Relaxed structures: Fm-3m Rh(100) on Pnma NiGe(011)

10 cells of Rh(100) on 2 of NiGe(011), with [011] along [100]; the film is strained by +0.1% and −0.9% in the plane and +0.5% along its normal. The learned potential PET-MAD placed the film on the substrate, for up to three pairs of terminations. DFT then relaxed up to 6 Å on each side of the interface, with the rest of the substrate held and the rest of the film rigid, and the same atoms of each slab alone.

The interface (Ge32Ni32Rh70), relaxed in r2SCAN+rVV10:
134
Lattice="5.3152 0 0 0 13.4327 0 0 0 38.4" pbc="T T F"
Ge 0.947 3.306 7.402
Ge 1.712 6.663 7.401
Ge 0.947 10.022 7.402
Ge 1.712 13.38 7.401
Ni 2.632 1.951 8.25
Ni 0.027 5.309 8.248
Ni 2.632 8.667 8.25
Ni 0.027 12.026 8.248
Ni 0.077 1.305 8.466
Ni 2.583 4.663 8.466
Ni 0.077 8.021 8.466
Ni 2.583 11.38 8.466
Ge 4.309 3.295 9.173
Ge 3.667 6.652 9.17
Ge 4.309 10.011 9.173
Ge 3.667 13.368 9.17
Ge 1.609 1.514 10.278
Ge 1.048 4.875 10.278
Ge 1.609 8.231 10.278
Ge 1.048 11.591 10.278
Ni 5.257 0.111 11.043
Ni 2.716 3.469 11.042
Ni 5.257 6.827 11.043
Ni 2.716 10.185 11.042
Ni 0.016 2.932 11.37
Ni 2.644 6.29 11.372
Ni 0.016 9.649 11.37
Ni 2.644 13.007 11.372
Ge 3.684 1.528 12.197
Ge 4.29 4.886 12.198
Ge 3.684 8.245 12.197
Ge 4.29 11.603 12.198
Ge 1.656 3.215 13.169
Ge 1.003 6.556 13.187
Ge 1.631 9.893 13.174
Ge 1.021 13.265 13.16
Ni 5.301 1.813 13.947
Ni 2.69 5.174 14.014
Ni 5.279 8.511 14.039
Ni 2.678 11.868 13.973
Ni 2.622 1.255 14.309
Ni 0.052 4.621 14.314
Ni 2.621 7.942 14.296
Ni 0.022 11.292 14.3
Ge 3.738 3.212 15.121
Ge 4.299 13.282 15.078
Ge 4.248 6.557 15.248
Ge 3.644 9.913 15.175
Ge 0.978 1.507 16.12
Ge 1.666 11.586 16.123
Ge 1.626 4.904 16.202
Ge 1.055 8.237 16.194
Ni 2.691 0.132 16.836
Ni 5.251 10.281 16.9
Ni 0.028 3.429 17.02
Ni 2.633 2.837 17.086
Ni 0.077 12.987 17.092
Ni 2.667 6.827 17.156
Ni 0.045 6.31 17.311
Ni 2.522 9.705 17.301
Ge 4.299 8.403 17.909
Ge 3.708 4.731 17.963
Ge 4.17 1.407 18.117
Ge 3.738 11.761 18.086
Rh 2.606 13.371 19.628
Rh 0.058 2.68 19.725
Rh 2.644 2.681 19.717
Rh 2.629 7.992 19.701
Rh 5.312 10.597 19.653
Rh 0.011 13.333 19.712
Rh 5.304 5.312 19.773
Rh 2.578 10.614 19.798
Rh 2.565 5.369 19.862
Rh 0.056 7.92 19.883
Rh 1.317 1.277 21.589
Rh 3.971 1.272 21.567
Rh 3.965 3.953 21.626
Rh 3.971 9.331 21.62
Rh 1.308 12.007 21.601
Rh 3.97 12.016 21.572
Rh 1.313 3.964 21.666
Rh 1.319 6.645 21.724
Rh 3.971 6.645 21.657
Rh 1.312 9.318 21.669
Rh 2.641 2.599 23.512
Rh 5.293 2.599 23.511
Rh 2.653 5.289 23.548
Rh 5.296 5.292 23.54
Rh 2.648 7.994 23.54
Rh 5.289 7.998 23.547
Rh 2.646 10.685 23.512
Rh 5.295 10.684 23.514
Rh 2.643 13.356 23.49
Rh 5.298 13.365 23.489
Rh 1.312 1.27 25.419
Rh 3.97 1.27 25.419
Rh 1.312 3.957 25.419
Rh 3.97 3.957 25.419
Rh 1.312 6.643 25.419
Rh 3.97 6.643 25.419
Rh 1.312 9.33 25.419
Rh 3.97 9.33 25.419
Rh 1.312 12.016 25.419
Rh 3.97 12.016 25.419
Rh 2.642 2.613 27.319
Rh 5.299 2.613 27.319
Rh 2.642 5.3 27.319
Rh 5.299 5.3 27.319
Rh 2.642 7.986 27.319
Rh 5.299 7.986 27.319
Rh 2.642 10.672 27.319
Rh 5.299 10.672 27.319
Rh 2.642 13.359 27.319
Rh 5.299 13.359 27.319
Rh 1.314 1.268 29.219
Rh 3.972 1.268 29.219
Rh 1.314 3.954 29.219
Rh 3.972 3.954 29.219
Rh 1.314 6.641 29.219
Rh 3.972 6.641 29.219
Rh 1.314 9.327 29.219
Rh 3.972 9.327 29.219
Rh 1.314 12.014 29.219
Rh 3.972 12.014 29.219
Rh 2.646 2.61 31.038
Rh 5.304 2.61 31.038
Rh 2.646 5.297 31.038
Rh 5.304 5.297 31.038
Rh 2.646 7.983 31.038
Rh 5.304 7.983 31.038
Rh 2.646 10.67 31.038
Rh 5.304 10.67 31.038
Rh 2.646 13.356 31.038
Rh 5.304 13.356 31.038

The strained slab of Fm-3m Rh(100) alone (Rh70), relaxed in r2SCAN+rVV10:
70
Lattice="5.3152 0 0 0 13.4327 0 0 0 25.6" pbc="T T F"
Rh 2.641 2.612 7.182
Rh 5.3 2.611 7.182
Rh 2.646 5.295 7.182
Rh 5.302 5.297 7.182
Rh 2.644 7.982 7.181
Rh 5.301 7.983 7.182
Rh 2.643 10.67 7.182
Rh 5.301 10.67 7.182
Rh 2.643 13.356 7.182
Rh 5.301 13.357 7.182
Rh 1.311 1.267 9.001
Rh 3.969 1.267 9
Rh 1.311 3.954 9.001
Rh 3.97 3.953 9.002
Rh 1.312 6.64 9.001
Rh 3.969 6.641 9.002
Rh 1.311 9.327 9
Rh 3.969 9.327 9.001
Rh 1.311 12.013 9.001
Rh 3.969 12.014 9.001
Rh 2.638 2.613 10.9
Rh 5.296 2.612 10.901
Rh 2.639 5.299 10.9
Rh 5.297 5.299 10.901
Rh 2.639 7.986 10.901
Rh 5.296 7.985 10.899
Rh 2.639 10.672 10.9
Rh 5.296 10.672 10.9
Rh 2.639 13.359 10.9
Rh 5.297 13.358 10.9
Rh 1.31 1.27 12.8
Rh 3.967 1.27 12.8
Rh 1.31 3.957 12.8
Rh 3.967 3.957 12.8
Rh 1.31 6.643 12.8
Rh 3.967 6.643 12.8
Rh 1.31 9.33 12.8
Rh 3.967 9.33 12.8
Rh 1.31 12.016 12.8
Rh 3.967 12.016 12.8
Rh 2.639 2.613 14.7
Rh 5.297 2.613 14.7
Rh 2.639 5.3 14.7
Rh 5.297 5.3 14.7
Rh 2.639 7.986 14.7
Rh 5.297 7.986 14.7
Rh 2.639 10.673 14.7
Rh 5.297 10.673 14.7
Rh 2.639 13.359 14.7
Rh 5.297 13.359 14.7
Rh 1.312 1.268 16.6
Rh 3.969 1.268 16.6
Rh 1.312 3.954 16.6
Rh 3.969 3.954 16.6
Rh 1.312 6.641 16.6
Rh 3.969 6.641 16.6
Rh 1.312 9.327 16.6
Rh 3.969 9.327 16.6
Rh 1.312 12.014 16.6
Rh 3.969 12.014 16.6
Rh 2.644 2.61 18.419
Rh 5.301 2.61 18.419
Rh 2.644 5.297 18.419
Rh 5.301 5.297 18.419
Rh 2.644 7.983 18.419
Rh 5.301 7.983 18.419
Rh 2.644 10.67 18.419
Rh 5.301 10.67 18.419
Rh 2.644 13.356 18.419
Rh 5.301 13.356 18.419
